Relaxed point defects in TiMoTaB6 (R3m)

Each is one defect in a periodic cell, named by the atoms that it adds and removes. Nearby atoms may have rearranged, and its site needn't be the most stable one. Unless it was free, the lattice is the bulk crystal's, which may come from another functional.

One interstitial H atom (B12HMo2Ta2Ti2), relaxed in r2SCAN with the lattice free:
19
Lattice="5.2922 0.0058 0.0128 2.6411 -4.5934 -0.0253 5.273 -3.1035 -6.6517" pbc="T T T"
Ta 10.544 -6.143 -6.613
H 8.802 -3.156 -6.334
B 7.046 -6.117 -4.981
B 8.796 -6.14 -5.011
B 6.162 -4.607 -5.006
B 9.701 -4.623 -4.959
B 7.017 -3.077 -4.963
B 8.814 -3.075 -4.947
Ti 10.576 -6.138 -3.38
Ta 7.931 -4.606 -3.307
Mo 5.28 -3.067 -3.347
B 6.151 -4.622 -1.751
B 4.404 -4.615 -1.707
B 3.519 -3.091 -1.706
B 7.038 -3.093 -1.705
B 4.394 -1.551 -1.692
B 6.162 -1.549 -1.694
Ti 7.959 -4.617 -0.079
Mo 2.576 -1.674 -0.15
